Relaxed structures: F-43m CdTe(110) on Cmcm InI(010)

3 cells of CdTe(110) on 4 of InI(010), with [001] along [101]; the film is strained by +4.0% and −2.7% in the plane and −1.0% along its normal. The learned potential PET-MAD placed the film on the substrate, for up to three pairs of terminations. DFT then relaxed up to 6 Å on each side of the interface, with the rest of the substrate held and the rest of the film rigid, and the same atoms of each slab alone.

The interface (30 Cd, 32 I, 32 In and 30 Te atoms), relaxed in r2SCAN+rVV10:
124
Lattice="4.711 4.8519 0 -9.422 9.7038 0 0 0 60.48" pbc="T T F"
In -3.525 4.851 6.987
In 1.186 4.851 6.987
In -8.236 9.703 6.987
In -3.525 9.703 6.987
I -1.167 2.431 7.561
I -5.878 7.283 7.561
I -1.167 7.283 7.561
I -5.878 12.135 7.561
I -3.53 4.852 10.196
I 1.182 4.852 10.196
I -8.241 9.704 10.196
I -3.53 9.704 10.196
In -1.184 2.416 10.776
In -5.895 7.267 10.776
In -1.184 7.268 10.776
In -5.895 12.119 10.776
In 1.178 2.426 13.291
In -3.533 7.278 13.291
In 1.178 7.278 13.291
In -3.533 12.13 13.291
I -1.178 4.852 13.879
I 3.533 4.852 13.879
I -5.889 9.704 13.879
I -1.178 9.704 13.879
I 1.178 2.426 16.498
I -3.533 7.278 16.498
I 1.178 7.278 16.498
I -3.533 12.13 16.498
In -1.178 4.852 17.086
In 3.533 4.852 17.086
In -5.889 9.704 17.086
In -1.178 9.704 17.086
In -3.533 4.852 19.605
In 1.178 4.852 19.605
In -8.244 9.704 19.605
In -3.533 9.704 19.605
I -1.178 2.426 20.193
I -5.889 7.278 20.193
I -1.178 7.278 20.193
I -5.889 12.13 20.193
I -3.533 4.852 22.812
I 1.178 4.852 22.812
I -8.244 9.704 22.812
I -3.533 9.704 22.812
In -1.178 2.426 23.401
In -5.889 7.278 23.401
In -1.178 7.278 23.401
In -5.889 12.13 23.401
In -3.53 7.265 25.823
In -3.538 12.128 25.946
In 1.151 2.377 25.986
In 1.177 7.28 25.952
I -1.149 4.837 26.447
I -5.874 9.718 26.439
I -1.198 9.699 26.425
I 3.465 4.802 26.726
I -3.55 7.218 28.943
I 1.115 2.306 29.239
I 1.231 7.322 29.221
I -3.508 12.243 29.219
In -1.188 9.706 29.592
In -1.201 4.883 29.691
In -5.796 9.665 29.687
In 3.574 4.88 29.819
Te -1.324 3.006 32.646
Te -4.475 6.225 32.636
Te -7.613 9.47 32.657
Cd 3.804 5.13 32.962
Cd -2.352 11.719 33.349
Cd 0.803 8.473 33.353
Te 2.52 3.72 35.019
Cd -0.273 4.048 35.004
Cd -3.448 7.331 34.996
Cd -6.639 10.606 35.004
Te -0.662 6.885 35.083
Te -3.832 10.147 35.081
Te -1.426 2.896 37.326
Cd 3.639 4.93 37.327
Te -4.566 6.13 37.326
Cd 0.498 8.165 37.327
Te -7.707 9.365 37.326
Cd -2.643 11.399 37.327
Te 2.5 3.704 39.611
Cd -0.287 4.121 39.611
Te -0.641 6.939 39.611
Cd -3.428 7.356 39.611
Te -3.781 10.173 39.611
Cd -6.568 10.59 39.611
Te -1.426 2.896 41.896
Cd 3.639 4.93 41.896
Te -4.566 6.13 41.896
Cd 0.498 8.165 41.896
Te -7.707 9.365 41.896
Cd -2.643 11.399 41.896
Te 2.5 3.704 44.18
Cd -0.287 4.121 44.181
Te -0.641 6.939 44.18
Cd -3.428 7.356 44.181
Te -3.781 10.173 44.18
Cd -6.568 10.59 44.181
Te -1.426 2.896 46.465
Cd 3.639 4.93 46.465
Te -4.566 6.13 46.465
Cd 0.498 8.165 46.465
Te -7.707 9.365 46.465
Cd -2.643 11.399 46.465
Te 2.5 3.704 48.75
Cd -0.287 4.121 48.75
Te -0.641 6.939 48.75
Cd -3.428 7.356 48.75
Te -3.781 10.173 48.75
Cd -6.568 10.59 48.75
Te -1.448 2.849 50.991
Te -4.589 6.084 50.991
Te -7.73 9.319 50.991
Cd 3.608 4.872 51.116
Cd 0.468 8.106 51.116
Cd -2.673 11.341 51.116
Cd 0.044 4.46 52.679
Cd -3.097 7.695 52.679
Cd -6.237 10.929 52.679
Te 2.601 3.797 53.501
Te -0.54 7.032 53.501
Te -3.68 10.267 53.501

The strained slab of F-43m CdTe(110) alone (30 Cd and 30 Te atoms), relaxed in r2SCAN+rVV10:
60
Lattice="4.711 4.8519 0 -9.422 9.7038 0 0 0 34.56" pbc="T T F"
Te -1.338 2.999 6.821
Te -4.479 6.234 6.821
Te -7.619 9.469 6.818
Cd 3.957 5.279 7.64
Cd 0.816 8.514 7.641
Cd -2.325 11.748 7.64
Cd -0.33 4.074 9.203
Cd -3.47 7.308 9.203
Cd -6.611 10.543 9.202
Te 2.464 3.668 9.329
Te -0.676 6.902 9.329
Te -3.817 10.137 9.328
Te -1.439 2.905 11.568
Cd 3.625 4.94 11.568
Te -4.58 6.14 11.568
Cd 0.485 8.174 11.568
Te -7.721 9.374 11.568
Cd -2.656 11.409 11.568
Te 2.487 3.714 13.852
Cd -0.301 4.131 13.852
Te -0.654 6.949 13.852
Cd -3.441 7.366 13.852
Te -3.795 10.183 13.852
Cd -6.582 10.6 13.852
Te -1.439 2.905 16.137
Cd 3.625 4.94 16.137
Te -4.58 6.14 16.137
Cd 0.485 8.174 16.137
Te -7.721 9.374 16.137
Cd -2.656 11.409 16.137
Te 2.487 3.714 18.422
Cd -0.301 4.131 18.422
Te -0.654 6.949 18.422
Cd -3.441 7.366 18.422
Te -3.795 10.183 18.422
Cd -6.582 10.6 18.422
Te -1.439 2.905 20.706
Cd 3.625 4.94 20.706
Te -4.58 6.14 20.706
Cd 0.485 8.174 20.706
Te -7.721 9.374 20.706
Cd -2.656 11.409 20.706
Te 2.487 3.714 22.991
Cd -0.301 4.131 22.991
Te -0.654 6.949 22.991
Cd -3.441 7.366 22.991
Te -3.795 10.183 22.991
Cd -6.582 10.6 22.991
Te -1.462 2.859 25.233
Te -4.602 6.094 25.233
Te -7.743 9.329 25.233
Cd 3.595 4.882 25.358
Cd 0.454 8.116 25.358
Cd -2.687 11.351 25.358
Cd 0.03 4.47 26.921
Cd -3.11 7.704 26.921
Cd -6.251 10.939 26.921
Te 2.588 3.807 27.742
Te -0.553 7.042 27.742
Te -3.694 10.276 27.742
